Relaxed point defects in CaGd4O7 (P-1)

Each is one defect in a periodic cell, named by the atoms that it adds and removes. Nearby atoms may have rearranged, and its site needn't be the most stable one. Unless it was free, the lattice is the bulk crystal's, which may come from another functional.

One interstitial Al atom (AlCa8Gd32O56, net moment 27 μB), relaxed in r2SCAN with the lattice free:
97
Lattice="-7.249 9.0795 0.0065 -7.2593 -9.0751 -0.0044 9.0731 -14.7024 10.9599" pbc="T T T"
O -10.046 1.085 0.032
O -6.32 1.057 0.006
O -2.701 1.098 0.02
O -6.3 -7.693 0.12
O -8.211 -0.971 0.142
O -4.458 -1.015 0.13
Gd -10.028 3.195 0.627
Gd -9.935 -5.901 0.726
Ca -6.344 3.144 0.775
O -9.899 -3.496 0.993
O -2.809 -3.491 1.036
O -6.245 -3.288 1.032
O -6.389 5.706 1.082
Gd -6.361 -10.083 1.359
Gd -10.027 -0.753 1.406
Gd -6.347 -0.746 1.391
Gd -2.643 -0.698 1.413
Al -6.258 -6.968 1.717
O -7.743 -5.98 1.923
O -4.813 -5.97 1.968
O -1.028 -5.836 2.071
O -4.46 3.326 2.083
Gd -8.056 -3.663 2.688
Gd -4.58 -3.65 2.724
Gd -0.981 -3.699 2.807
O -4.571 -10.602 2.933
O -6.314 -8.245 2.906
O -0.886 -1.447 2.928
O -8.12 -1.488 2.982
O -4.515 -1.452 3.018
O -6.386 0.76 3.115
O -2.644 0.83 3.092
Gd -4.543 -12.847 3.156
O -2.743 -8.365 3.152
Ca -4.534 1.766 3.735
Gd -0.932 -7.346 3.797
Gd -8.143 -7.354 4
Ca -4.501 -7.353 4.018
O -2.507 -12.658 4.081
O -6.315 -3.536 4.179
O -2.776 -3.471 4.182
O 0.698 -3.531 4.176
Gd -6.3 -10.302 4.715
Gd -2.705 -10.317 4.664
Gd -6.337 -1.118 4.715
Gd -2.776 -1.121 4.729
O -0.953 -5.765 5.429
O 2.7 -5.752 5.402
O -8.266 -8.994 5.506
O -0.846 -8.974 5.501
O 2.707 -8.979 5.535
O -8.224 -5.721 5.464
O -4.378 -5.791 5.625
O -4.456 -9.111 5.715
Gd -2.765 -13.568 6.184
Gd -6.35 -4.605 6.213
Gd -2.672 -4.482 6.224
Gd 0.946 -4.495 6.224
O 1.009 -11.357 6.713
O -6.583 -11.259 6.705
O -2.445 -11.298 6.675
O -2.792 -2.21 6.748
Ca -0.941 -16.452 7.24
Ca -0.852 -7.371 7.205
Gd 2.725 -7.42 7.191
Gd -4.568 -7.43 7.278
Gd -4.496 -10.949 7.501
O -2.814 -15.374 7.827
O 1 -6.299 7.843
O 2.774 -13.364 8.039
O -0.821 -13.318 8.042
O -1.007 -4.25 8.027
O -4.53 -13.076 8.104
Gd -0.789 -11.026 8.095
Gd 6.279 -11.019 8.141
O 0.92 -15.692 8.196
Gd 2.712 -11.112 8.157
O -2.735 -6.799 8.3
O -0.749 -8.901 8.84
O -1.123 -17.973 8.862
O -4.526 -9.126 8.937
O 2.792 -8.949 8.884
Gd -2.707 -13.867 9.524
Gd 4.533 -13.957 9.624
Gd 0.918 -13.925 9.648
Gd 0.91 -4.761 9.565
O 0.6 -20.37 9.846
O -2.447 -11.145 9.833
O 0.881 -11.334 9.908
Ca 0.747 -17.578 10.024
Gd 4.682 -17.613 9.995
O 4.569 -11.262 9.965
Ca 0.966 -8.795 10.265
Gd 4.521 -8.871 10.355
Ca 2.664 -19.933 10.677
O -2.76 -15.761 10.914
O 8.214 -15.685 10.941
